Relaxed surfaces of RhHf7W5V7O48 (P1)

Miller indices refer to the conventional cell with roughly a = 9.6 Å, b = 12.9 Å, c = 9.4 Å, alpha = 90.0°, beta = 90.1°, gamma = 90.0°. A slab's termination, or an adsorbate's site, needn't be the most stable one. Unless it was free, the lattice is the bulk crystal's, which may come from another functional.

A (031) slab with NH3 added as an adsorbate (3 H, 14 Hf, 1 N, 96 O, 2 Rh, 14 V and 10 W atoms), relaxed in r2SCAN with the first 42 atoms held:
140
Lattice="9.578 0 0 0.0095 31.1546 0 0 0 23.7127" pbc="T T F"
O 4.592 8.929 6.164
O 9.415 24.456 6.281
O 2.46 24.858 6.876
O 4.66 14.302 7.14
O 0.13 29.963 7.152
O 7.972 2.787 7.316
O 1.291 3.461 7.342
O 6.438 18.466 7.333
O 3.555 19.091 7.346
Hf 0.436 9.677 7.353
O 2.194 9.093 7.534
V 0.78 24.313 7.538
Rh 4.089 25.249 7.465
V 3.993 8.685 7.608
O 1.553 17.098 7.737
O 5.594 21.241 7.707
O 3.267 1.451 7.818
O 8.806 5.589 7.787
O 8.874 8.337 7.895
O 1.977 14.307 7.929
O 5.519 24.067 7.876
O 2.82 29.813 7.901
O 4.256 7.01 8.052
O 0.69 22.619 8.089
O 5.983 1.058 8.345
Hf 0.47 15.472 8.314
Hf 4.349 30.917 8.341
V 3.736 14.206 8.434
O 8.407 16.743 8.384
V 1.079 29.737 8.408
W 2.371 2.865 8.514
O 0.025 11.146 8.515
W 2.46 18.484 8.495
O 4.693 26.605 8.568
O 5.573 29.291 8.626
O 4.72 9.788 8.703
O 8.802 13.806 8.721
O 0.265 25.397 8.74
W 7.182 2.367 8.764
V 8.487 6.759 8.793
W 7.199 18.064 8.802
W 5.914 22.525 8.771
O 3.575 4.209 8.804
O 1.268 19.823 8.856
O 7.657 22.42 9.124
O 7.439 27.218 9.146
Hf 5.073 5.56 9.191
O 6.832 6.64 9.193
O 6.909 11.829 9.158
O 4.038 12.621 9.224
Hf 9.394 21.214 9.176
V 5.853 27.724 9.234
O 0.727 28.191 9.175
O 6.278 3.864 9.28
V 8.498 12.28 9.313
O 8.081 19.59 9.323
O 4.041 15.433 9.575
O 0.818 30.988 9.593
O 8.315 1.831 10.043
O 1.546 2.477 10.047
O 6.041 17.465 10.003
O 3.261 18.028 10.012
Hf 5.053 11.218 10.112
O 9.546 6.703 10.204
O 0.804 15.707 10.248
Hf 9.326 26.811 10.197
O 4.063 -0.003 10.293
O 4.897 22.279 10.267
O 5.448 27.853 10.909
O 4.615 5.925 11.024
O 8.928 12.311 10.973
Rh 4.459 16.788 10.971
O 0.157 21.676 10.996
Hf 0.325 1.058 11.112
O 6.404 9.983 11.308
O 8.128 25.366 11.306
O 3.546 10.505 11.365
O 1.33 26.099 11.426
O 8.73 28.11 11.615
O 5.566 12.598 11.651
O 5.666 15.499 11.908
V 1.254 15.794 11.898
V 3.71 0.111 11.961
O 2.864 16.14 12.007
Hf 0.313 6.881 12.098
O 8.817 30.929 12.132
O 2.122 0.523 12.156
O 2.718 21.445 12.166
Hf 4.496 22.419 12.216
O 2.068 5.884 12.271
O 4.916 18.2 12.292
O 1.492 8.61 12.407
O 0.056 2.623 12.47
V 1.047 21.578 12.504
V 3.753 5.855 12.551
O 8.373 8.189 12.584
O 6.148 23.576 12.554
O 3.402 24.154 12.552
O 4.736 1.381 12.721
W 2.455 10.101 12.75
O 0.884 14.321 12.706
O 0.278 17.068 12.679
W 7.256 9.591 12.835
Hf 9.268 12.673 12.833
W 5.915 13.964 12.758
W 7.24 25.005 12.818
W 2.406 25.675 12.818
Hf 5.27 28.133 12.798
V 8.48 29.347 12.817
O 4.034 29.817 12.75
O 8.978 5.375 12.97
O 1.33 11.497 13.055
O 3.543 27.044 13.121
O 5.275 20.888 13.154
O 7.679 13.839 13.314
O 0.81 22.894 13.341
O 4.257 4.334 13.444
O 4.136 7.121 13.41
O 8.184 11.041 13.444
O 0.422 20.136 13.408
O 6.242 26.422 13.351
O 6.772 29.255 13.355
V 8.858 3.703 13.514
O 7.068 3.219 13.64
V 5.439 19.152 13.559
Hf 9.111 18.509 13.737
Hf 5.269 2.815 13.845
O 7.234 18.725 13.863
O 6.14 9.172 14.044
O 9.448 29.089 14.047
O 4.866 13.867 14.105
O 8.302 24.629 14.09
O 3.331 9.91 14.188
O 1.514 25.54 14.251
O 4.576 18.827 14.87
O 9.491 3.575 14.966
H 1.624 18.243 15.503
N 0.625 18.162 15.708
H 0.496 17.263 16.164
H 0.425 18.878 16.403

A (031) slab with NH3 added as an adsorbate (3 H, 14 Hf, 1 N, 96 O, 2 Rh, 14 V and 10 W atoms), relaxed in r2SCAN with the first 44 atoms held:
140
Lattice="9.578 0 0 0.0095 31.1546 0 0 0 23.7127" pbc="T T F"
O 9.393 3.409 6.164
O 5.009 18.762 6.201
O 4.927 13.779 7.102
O 9.383 29.161 7.138
O 6.138 8.956 7.271
O 3.2 9.453 7.285
O 8.284 24.372 7.297
O 1.582 25.031 7.285
Hf 5.243 2.66 7.363
Hf 9.137 18.191 7.363
O 7.005 3.242 7.546
V 8.806 3.634 7.618
O 7.361 18.634 7.681
V 5.545 19.057 7.672
O 4.096 6.792 7.806
O 8.083 10.977 7.77
O 0.833 22.292 7.764
O 6.316 26.385 7.791
O 4.111 4.04 7.868
O 7.724 13.797 7.937
O 0.639 19.59 7.899
O 6.711 29.201 7.933
O 9.089 5.331 8.081
O 5.277 20.796 8.064
O 3.567 26.774 8.249
O 1.249 11.232 8.293
Hf 9.283 12.545 8.339
Hf 5.218 28.022 8.349
O 0.182 16.744 8.428
V 8.46 29.307 8.428
O 4.788 1.182 8.463
W 7.224 9.512 8.453
W 5.943 13.929 8.47
W 7.201 24.952 8.473
O 3.948 29.673 8.647
O 9.515 2.515 8.676
W 2.448 9.908 8.74
O 0.952 14.1 8.741
W 2.377 25.469 8.726
V 3.756 5.597 8.781
O 8.403 8.202 8.818
O 4.785 18.044 8.752
V 1.068 21.127 8.799
O 6.006 23.646 8.832
O 2.069 0.514 9.03
O 2.869 16.077 9.136
Hf 4.489 22.24 9.146
O 2.096 5.754 9.206
Hf 0.305 6.734 9.217
O 3.298 23.967 9.221
O 8.777 30.864 9.189
V 3.649 0.044 9.277
O 1.516 8.475 9.309
O 5.658 15.477 9.285
V 1.283 15.663 9.315
O 2.72 21.209 9.263
O 5.586 12.592 9.606
O 8.758 28.03 9.571
O 6.376 9.95 9.962
O 3.6 10.491 9.984
O 8.062 25.334 9.987
O 1.249 26.043 9.989
Hf 0.315 1.049 10.127
O 4.815 5.673 10.182
O 8.927 12.287 10.25
Rh 4.42 16.736 10.218
O 9.533 21.292 10.164
O 5.457 27.746 10.266
O 3.979 0.011 10.923
O 0.813 15.735 10.947
O 9.378 6.395 11.042
O 5.016 21.825 11.01
O 1.708 2.408 11.142
Hf 9.214 26.791 11.089
Hf 5.128 11.22 11.172
O 3.166 17.946 11.195
O 8.451 1.95 11.347
O 6 17.381 11.283
O 3.938 15.345 11.527
O 0.824 30.918 11.585
V 8.556 12.218 11.934
V 5.813 27.7 11.959
Hf 5.115 5.488 12.082
O 6.961 11.82 12.106
O 4.076 12.568 12.095
Hf 9.301 21.016 12.058
O 7.379 27.16 12.124
O 0.676 28.116 12.106
O 8.094 19.317 12.159
O 6.328 3.862 12.324
O 6.826 6.609 12.28
O 1.289 19.817 12.447
O 0.105 25.271 12.439
O 3.556 4.26 12.53
O 4.875 9.724 12.494
O 7.541 22.034 12.545
O 6.014 0.974 12.584
W 7.215 2.288 12.617
V 8.502 6.532 12.565
W 7.145 17.809 12.589
W 5.783 22.374 12.575
O 5.644 29.263 12.602
W 2.44 2.829 12.715
O 9.562 10.984 12.745
O 8.858 13.689 12.674
W 2.427 18.428 12.742
V 3.734 14.191 12.759
Hf 0.507 15.389 12.838
O 5.445 24.137 12.781
O 4.646 26.696 12.781
V 1.07 29.685 12.785
O 8.309 16.455 12.949
O 0.69 22.531 12.895
Hf 4.355 30.836 12.89
O 4.18 7.003 13.007
O 2.008 14.251 13.322
O 2.79 29.746 13.284
O 3.371 1.439 13.41
O 9.085 8.047 13.449
O 8.796 5.271 13.462
O 1.465 17.065 13.473
V 4.085 8.639 13.565
V 0.707 24.157 13.557
Rh 4.035 25.16 13.612
O 2.307 9.154 13.709
O 1.219 3.238 13.827
Hf 0.502 9.549 13.894
O 3.605 18.909 13.865
O 5.044 21.544 13.856
O 4.719 14.479 13.975
O 6.318 18.132 14.036
O 0.127 29.974 14.033
O 7.872 2.267 14.189
O 2.424 24.705 14.174
O 9.402 24.198 14.874
O 4.741 8.749 15.005
H 6.247 30.887 15.021
N 5.232 30.817 15.066
H 4.892 0.447 15.618
H 5.011 29.971 15.582

A (031) slab with NH3 added as an adsorbate (3 H, 14 Hf, 1 N, 96 O, 2 Rh, 14 V and 10 W atoms), relaxed in r2SCAN with the first 44 atoms held:
140
Lattice="9.578 0 0 0.0095 31.1546 0 0 0 23.7127" pbc="T T F"
O 9.393 3.409 6.164
O 5.009 18.762 6.201
O 4.927 13.779 7.102
O 9.383 29.161 7.138
O 6.138 8.956 7.271
O 3.2 9.453 7.285
O 8.284 24.372 7.297
O 1.582 25.031 7.285
Hf 5.243 2.66 7.363
Hf 9.137 18.191 7.363
O 7.005 3.242 7.546
V 8.806 3.634 7.618
O 7.361 18.634 7.681
V 5.545 19.057 7.672
O 4.096 6.792 7.806
O 8.083 10.977 7.77
O 0.833 22.292 7.764
O 6.316 26.385 7.791
O 4.111 4.04 7.868
O 7.724 13.797 7.937
O 0.639 19.59 7.899
O 6.711 29.201 7.933
O 9.089 5.331 8.081
O 5.277 20.796 8.064
O 3.567 26.774 8.249
O 1.249 11.232 8.293
Hf 9.283 12.545 8.339
Hf 5.218 28.022 8.349
O 0.182 16.744 8.428
V 8.46 29.307 8.428
O 4.788 1.182 8.463
W 7.224 9.512 8.453
W 5.943 13.929 8.47
W 7.201 24.952 8.473
O 3.948 29.673 8.647
O 9.515 2.515 8.676
W 2.448 9.908 8.74
O 0.952 14.1 8.741
W 2.377 25.469 8.726
V 3.756 5.597 8.781
O 8.403 8.202 8.818
O 4.785 18.044 8.752
V 1.068 21.127 8.799
O 6.006 23.646 8.832
O 2.913 16.03 9.044
O 2.086 0.541 9.089
O 2.098 5.751 9.203
Hf 0.307 6.739 9.213
Hf 4.491 22.233 9.151
O 3.301 23.971 9.22
O 8.772 30.869 9.175
V 3.657 0.049 9.262
O 1.518 8.472 9.31
O 5.671 15.474 9.303
V 1.318 15.658 9.314
O 2.72 21.214 9.27
O 5.589 12.585 9.603
O 8.763 28.042 9.577
O 6.375 9.945 9.962
O 3.6 10.487 9.984
O 8.06 25.345 9.987
O 1.247 26.043 9.99
Hf 0.252 1.056 10.164
O 4.828 5.643 10.176
O 8.918 12.262 10.249
Rh 4.38 16.736 10.181
O 9.541 21.321 10.164
O 5.451 27.791 10.27
O 4.08 0.053 10.911
O 9.396 6.387 11.037
O 0.988 15.663 10.952
O 5.043 21.823 11.01
O 3.037 17.927 11.068
Hf 9.217 26.793 11.095
Hf 5.128 11.224 11.165
O 8.241 1.758 11.331
O 1.483 2.468 11.271
O 5.847 17.543 11.311
O 3.937 15.354 11.519
O 0.863 30.905 11.555
V 8.545 12.239 11.929
V 5.808 27.725 11.968
Hf 5.118 5.434 12.077
O 6.956 11.816 12.111
O 4.067 12.571 12.082
Hf 9.303 21.101 12.061
O 7.375 27.186 12.119
O 0.694 28.111 12.109
O 8.464 16.652 12.201
O 7.946 19.538 12.22
O 6.843 6.513 12.277
O 6.274 3.751 12.372
W 7.185 17.875 12.437
O 1.244 19.821 12.43
O 7.609 22.277 12.434
O 3.524 4.238 12.48
O 4.88 9.711 12.479
O 0.086 25.284 12.454
V 8.521 6.53 12.559
O 8.807 13.737 12.627
W 5.829 22.394 12.559
O 5.629 29.285 12.63
W 7.191 2.212 12.731
V 3.735 14.199 12.742
W 2.409 18.437 12.653
O 4.641 26.7 12.75
W 2.379 2.853 12.775
O 9.571 11.047 12.784
V 1.1 29.682 12.777
Hf 4.341 30.862 12.812
Hf 0.493 15.406 12.901
O 0.753 22.562 12.926
O 5.315 24.098 12.855
O 4.205 6.971 12.977
O 6.021 0.892 13.102
O 2.011 14.272 13.317
O 2.821 29.746 13.284
O 3.32 1.422 13.361
O 9.035 8.095 13.391
O 8.885 5.32 13.496
V 4.081 8.611 13.526
O 1.484 17.099 13.471
O 2.298 9.117 13.626
V 0.694 24.188 13.588
O 3.694 18.9 13.669
Rh 3.986 25.225 13.656
O 5.28 21.416 13.833
Hf 0.508 9.553 13.856
O 1.312 3.315 14.012
O 4.732 14.471 13.958
O 0.156 29.997 14.009
O 8.121 2.426 14.13
O 6.734 17.679 14.085
O 2.375 24.799 14.241
H 8.141 16.345 14.778
N 8.862 15.622 14.896
O 9.356 24.193 14.882
O 4.696 8.735 14.983
H 8.353 14.778 15.143
H 9.417 15.891 15.703

A (031) slab with NH3 added as an adsorbate (3 H, 14 Hf, 1 N, 96 O, 2 Rh, 14 V and 10 W atoms), relaxed in r2SCAN with the first 42 atoms held:
140
Lattice="9.578 0 0 0.0095 31.1546 0 0 0 23.7127" pbc="T T F"
O 4.592 8.929 6.164
O 9.415 24.456 6.281
O 2.46 24.858 6.876
O 4.66 14.302 7.14
O 0.13 29.963 7.152
O 7.972 2.787 7.316
O 1.291 3.461 7.342
O 6.438 18.466 7.333
O 3.555 19.091 7.346
Hf 0.436 9.677 7.353
O 2.194 9.093 7.534
V 0.78 24.313 7.538
Rh 4.089 25.249 7.465
V 3.993 8.685 7.608
O 1.553 17.098 7.737
O 5.594 21.241 7.707
O 3.267 1.451 7.818
O 8.806 5.589 7.787
O 8.874 8.337 7.895
O 1.977 14.307 7.929
O 5.519 24.067 7.876
O 2.82 29.813 7.901
O 4.256 7.01 8.052
O 0.69 22.619 8.089
O 5.983 1.058 8.345
Hf 0.47 15.472 8.314
Hf 4.349 30.917 8.341
V 3.736 14.206 8.434
O 8.407 16.743 8.384
V 1.079 29.737 8.408
W 2.371 2.865 8.514
O 0.025 11.146 8.515
W 2.46 18.484 8.495
O 4.693 26.605 8.568
O 5.573 29.291 8.626
O 4.72 9.788 8.703
O 8.802 13.806 8.721
O 0.265 25.397 8.74
W 7.182 2.367 8.764
V 8.487 6.759 8.793
W 7.199 18.064 8.802
W 5.914 22.525 8.771
O 3.577 4.198 8.803
O 1.275 19.832 8.859
O 6.91 11.831 9.133
O 7.431 27.195 9.076
Hf 5.073 5.575 9.211
O 6.832 6.637 9.203
O 4.039 12.626 9.218
Hf 9.401 21.207 9.205
O 7.653 22.417 9.153
V 5.853 27.714 9.209
O 0.719 28.188 9.179
O 6.277 3.852 9.289
V 8.496 12.276 9.31
O 8.087 19.597 9.305
O 4.053 15.436 9.57
O 0.847 30.975 9.613
O 8.315 1.803 10.04
O 1.539 2.491 10.049
O 6.034 17.484 10.006
O 3.252 18.017 10.011
Hf 5.058 11.215 10.104
O 9.56 6.668 10.183
Hf 9.281 26.832 10.166
O 0.803 15.712 10.252
O 4.871 22.298 10.25
O 4.068 31.121 10.295
O 5.437 27.735 10.893
O 4.584 5.966 11.015
O 8.915 12.277 10.975
Rh 4.457 16.781 10.969
Hf 0.346 1.127 11.12
O 0.164 21.588 11.055
O 6.408 9.957 11.254
O 3.537 10.53 11.344
O 8.088 25.384 11.305
O 1.259 26.175 11.44
O 8.546 28.165 11.531
O 5.601 12.599 11.631
O 5.681 15.505 11.901
V 1.275 15.727 11.898
O 2.88 16.09 11.997
V 3.683 31.099 11.954
Hf 0.347 6.815 12.085
O 2.218 0.662 12.195
O 2.739 21.371 12.19
Hf 4.458 22.435 12.187
O 8.886 30.934 12.152
O 2.054 5.788 12.294
O 1.558 8.551 12.343
O 4.863 18.209 12.291
O 0.046 2.614 12.47
V 3.739 5.478 12.498
O 8.444 8.213 12.515
O 3.217 24.088 12.465
V 1.07 21.432 12.555
O 5.966 23.78 12.56
O 3.693 29.549 12.563
W 2.462 10.06 12.721
W 5.944 13.963 12.742
O 0.923 14.236 12.656
Hf 5.2 28.085 12.75
V 8.284 29.411 12.717
O 4.109 3.747 12.811
W 7.255 9.544 12.781
Hf 9.253 12.609 12.841
O 0.294 16.97 12.763
W 7.206 25.079 12.828
W 2.325 25.643 12.802
O 5.109 0.712 12.901
O 8.92 5.369 12.939
H 5.771 31.091 13.037
O 1.296 11.415 13.088
O 5.366 20.941 13.05
O 6.47 29.597 13.062
O 3.577 26.901 13.15
O 7.709 13.847 13.3
O 8.111 11.025 13.439
V 5.562 19.199 13.434
O 6.4 26.606 13.432
V 8.848 3.709 13.542
O 7.376 18.731 13.516
O 0.555 19.93 13.454
O 0.797 22.685 13.468
O 7.123 3.172 13.715
O 4.291 6.336 13.702
Hf 5.314 2.618 13.796
Hf 9.168 18.379 13.832
O 6.13 9.03 13.942
O 8.268 24.539 14.035
O 3.371 9.819 14.13
O 4.895 13.851 14.085
O 9.031 29.011 14.055
O 1.428 25.495 14.231
O 4.945 18.895 14.871
O 9.56 3.637 14.955
N 4.729 2.482 15.698
H 3.775 2.601 16.014
H 5.334 2.454 16.508

A (031) slab with NH3 added as an adsorbate (3 H, 14 Hf, 1 N, 96 O, 2 Rh, 14 V and 10 W atoms), relaxed in r2SCAN with the first 44 atoms held:
140
Lattice="9.578 0 0 0.0095 31.1546 0 0 0 23.7127" pbc="T T F"
O 9.393 3.409 6.164
O 5.009 18.762 6.201
O 4.927 13.779 7.102
O 9.383 29.161 7.138
O 6.138 8.956 7.271
O 3.2 9.453 7.285
O 8.284 24.372 7.297
O 1.582 25.031 7.285
Hf 5.243 2.66 7.363
Hf 9.137 18.191 7.363
O 7.005 3.242 7.546
V 8.806 3.634 7.618
O 7.361 18.634 7.681
V 5.545 19.057 7.672
O 4.096 6.792 7.806
O 8.083 10.977 7.77
O 0.833 22.292 7.764
O 6.316 26.385 7.791
O 4.111 4.04 7.868
O 7.724 13.797 7.937
O 0.639 19.59 7.899
O 6.711 29.201 7.933
O 9.089 5.331 8.081
O 5.277 20.796 8.064
O 3.567 26.774 8.249
O 1.249 11.232 8.293
Hf 9.283 12.545 8.339
Hf 5.218 28.022 8.349
O 0.182 16.744 8.428
V 8.46 29.307 8.428
O 4.788 1.182 8.463
W 7.224 9.512 8.453
W 5.943 13.929 8.47
W 7.201 24.952 8.473
O 3.948 29.673 8.647
O 9.515 2.515 8.676
W 2.448 9.908 8.74
O 0.952 14.1 8.741
W 2.377 25.469 8.726
V 3.756 5.597 8.781
O 8.403 8.202 8.818
O 4.785 18.044 8.752
V 1.068 21.127 8.799
O 6.006 23.646 8.832
O 2.084 0.54 9.096
O 2.869 16.076 9.142
Hf 4.49 22.239 9.149
O 2.096 5.747 9.187
Hf 0.31 6.738 9.204
O 3.299 23.968 9.221
O 8.773 30.867 9.179
V 3.656 0.049 9.263
O 1.521 8.475 9.323
O 5.66 15.479 9.283
V 1.283 15.662 9.315
O 2.72 21.211 9.264
O 5.587 12.594 9.61
O 8.762 28.038 9.575
O 6.374 9.946 9.961
O 3.6 10.498 9.978
O 8.061 25.341 9.986
O 1.248 26.045 9.987
Hf 0.247 1.062 10.172
O 4.802 5.654 10.195
O 8.916 12.298 10.244
Rh 4.422 16.734 10.22
O 9.534 21.287 10.165
O 5.453 27.786 10.269
O 4.081 0.044 10.91
O 0.81 15.728 10.946
O 9.402 6.353 11.014
O 5.025 21.829 11.011
Hf 9.218 26.794 11.097
Hf 5.132 11.214 11.178
O 3.168 17.941 11.204
O 8.248 1.78 11.342
O 1.492 2.462 11.275
O 6.004 17.381 11.282
O 3.949 15.343 11.532
O 0.852 30.906 11.562
V 8.562 12.205 11.933
V 5.809 27.712 11.967
Hf 5.107 5.443 12.099
O 6.967 11.79 12.115
O 4.084 12.566 12.103
Hf 9.307 21.014 12.061
O 7.379 27.181 12.12
O 0.695 28.11 12.108
O 8.099 19.313 12.16
O 6.849 6.494 12.264
O 6.24 3.741 12.397
O 0.098 25.273 12.441
O 3.5 4.258 12.504
V 8.531 6.447 12.544
O 4.851 9.706 12.48
O 1.292 19.814 12.458
W 7.148 17.806 12.589
O 7.547 22.031 12.552
W 5.785 22.353 12.588
O 5.618 29.266 12.637
W 7.185 2.214 12.741
O 0.006 10.977 12.692
O 8.861 13.674 12.69
O 4.649 26.672 12.74
W 2.381 2.849 12.784
V 3.741 14.189 12.764
Hf 0.501 15.373 12.834
W 2.422 18.417 12.751
O 5.428 24.105 12.835
V 1.095 29.682 12.781
Hf 4.343 30.856 12.81
O 8.308 16.448 12.947
O 0.701 22.535 12.883
O 4.234 6.973 13.044
O 6.032 0.873 13.084
O 2.015 14.253 13.323
O 2.815 29.753 13.287
O 3.344 1.427 13.356
O 8.858 5.177 13.415
O 9.106 7.947 13.414
O 1.453 17.056 13.473
V 4.16 8.614 13.617
V 0.706 24.156 13.555
Rh 4.029 25.169 13.626
Hf 0.556 9.471 13.783
O 5.055 21.481 13.846
O 2.406 9.1 13.878
O 3.597 18.884 13.883
O 1.309 3.274 14.03
O 4.723 14.473 13.984
O 6.32 18.128 14.036
O 0.149 29.989 14.014
O 8.094 2.41 14.156
O 2.415 24.721 14.184
O 9.395 24.178 14.866
O 4.947 8.739 14.995
H 8.275 9.767 15.826
N 9.29 9.873 15.858
H 9.477 10.795 16.246
H 0.043 9.196 16.543

A (031) slab (14 Hf, 96 O, 2 Rh, 14 V and 10 W atoms), relaxed in r2SCAN with the first 44 atoms held:
136
Lattice="9.578 0 0 0.0095 31.1546 0 0 0 23.7127" pbc="T T F"
O 9.393 3.409 6.164
O 5.009 18.762 6.201
O 4.927 13.779 7.102
O 9.383 29.161 7.138
O 6.138 8.956 7.271
O 3.2 9.453 7.285
O 8.284 24.372 7.297
O 1.582 25.031 7.285
Hf 5.243 2.66 7.363
Hf 9.137 18.191 7.363
O 7.005 3.242 7.546
V 8.806 3.634 7.618
O 7.361 18.634 7.681
V 5.545 19.057 7.672
O 4.096 6.792 7.806
O 8.083 10.977 7.77
O 0.833 22.292 7.764
O 6.316 26.385 7.791
O 4.111 4.04 7.868
O 7.724 13.797 7.937
O 0.639 19.59 7.899
O 6.711 29.201 7.933
O 9.089 5.331 8.081
O 5.277 20.796 8.064
O 3.567 26.774 8.249
O 1.249 11.232 8.293
Hf 9.283 12.545 8.339
Hf 5.218 28.022 8.349
O 0.182 16.744 8.428
V 8.46 29.307 8.428
O 4.788 1.182 8.463
W 7.224 9.512 8.453
W 5.943 13.929 8.47
W 7.201 24.952 8.473
O 3.948 29.673 8.647
O 9.515 2.515 8.676
W 2.448 9.908 8.74
O 0.952 14.1 8.741
W 2.377 25.469 8.726
V 3.756 5.597 8.781
O 8.403 8.202 8.818
O 4.785 18.044 8.752
V 1.068 21.127 8.799
O 6.006 23.646 8.832
O 2.086 0.539 9.089
O 2.867 16.078 9.138
Hf 4.49 22.239 9.148
O 2.099 5.752 9.208
Hf 0.307 6.738 9.216
O 3.299 23.968 9.221
O 8.772 30.869 9.175
V 3.658 0.048 9.264
O 1.519 8.472 9.309
O 5.658 15.477 9.283
V 1.282 15.663 9.316
O 2.719 21.21 9.264
O 5.585 12.593 9.608
O 8.763 28.04 9.577
O 6.375 9.948 9.96
O 3.6 10.496 9.981
O 8.06 25.341 9.986
O 1.247 26.045 9.987
Hf 0.253 1.055 10.164
O 4.833 5.64 10.172
O 8.927 12.285 10.249
Rh 4.42 16.735 10.218
O 9.533 21.288 10.164
O 5.454 27.787 10.269
O 4.078 0.046 10.912
O 0.809 15.731 10.948
O 9.388 6.403 11.04
O 5.023 21.83 11.011
Hf 9.217 26.793 11.097
Hf 5.129 11.218 11.174
O 3.165 17.943 11.198
O 8.246 1.761 11.33
O 1.495 2.461 11.265
O 6 17.381 11.281
O 3.938 15.339 11.522
O 0.86 30.902 11.554
V 8.559 12.209 11.934
V 5.81 27.714 11.967
Hf 5.122 5.432 12.075
O 6.965 11.804 12.107
O 4.084 12.563 12.106
Hf 9.306 21.016 12.06
O 7.379 27.182 12.119
O 0.695 28.108 12.109
O 8.101 19.312 12.157
O 6.839 6.522 12.292
O 6.273 3.749 12.373
O 0.097 25.274 12.44
O 3.533 4.232 12.476
O 4.871 9.702 12.473
O 1.295 19.819 12.455
V 8.52 6.519 12.57
W 7.146 17.807 12.587
O 7.545 22.028 12.551
W 5.784 22.354 12.588
O 5.622 29.27 12.636
W 7.192 2.209 12.729
O 9.571 10.977 12.739
O 8.857 13.679 12.676
W 2.425 18.422 12.746
O 4.65 26.676 12.74
W 2.388 2.847 12.771
V 3.734 14.19 12.759
Hf 0.503 15.384 12.839
O 5.428 24.108 12.833
V 1.097 29.68 12.778
Hf 4.341 30.853 12.813
O 8.304 16.447 12.945
O 0.701 22.536 12.88
O 4.192 6.966 12.965
O 6.022 0.886 13.088
O 2.006 14.247 13.316
O 2.816 29.746 13.285
O 3.327 1.417 13.361
O 9.056 8.055 13.443
O 8.873 5.278 13.468
V 4.079 8.601 13.528
O 1.456 17.061 13.471
V 0.707 24.157 13.554
Rh 4.03 25.172 13.626
O 2.298 9.11 13.655
O 5.052 21.484 13.846
Hf 0.506 9.536 13.883
O 3.604 18.89 13.873
O 1.318 3.31 14.005
O 4.713 14.487 13.976
O 6.32 18.133 14.033
O 0.149 29.995 14.007
O 8.115 2.413 14.133
O 2.417 24.723 14.182
O 9.396 24.178 14.865
O 4.718 8.71 14.975
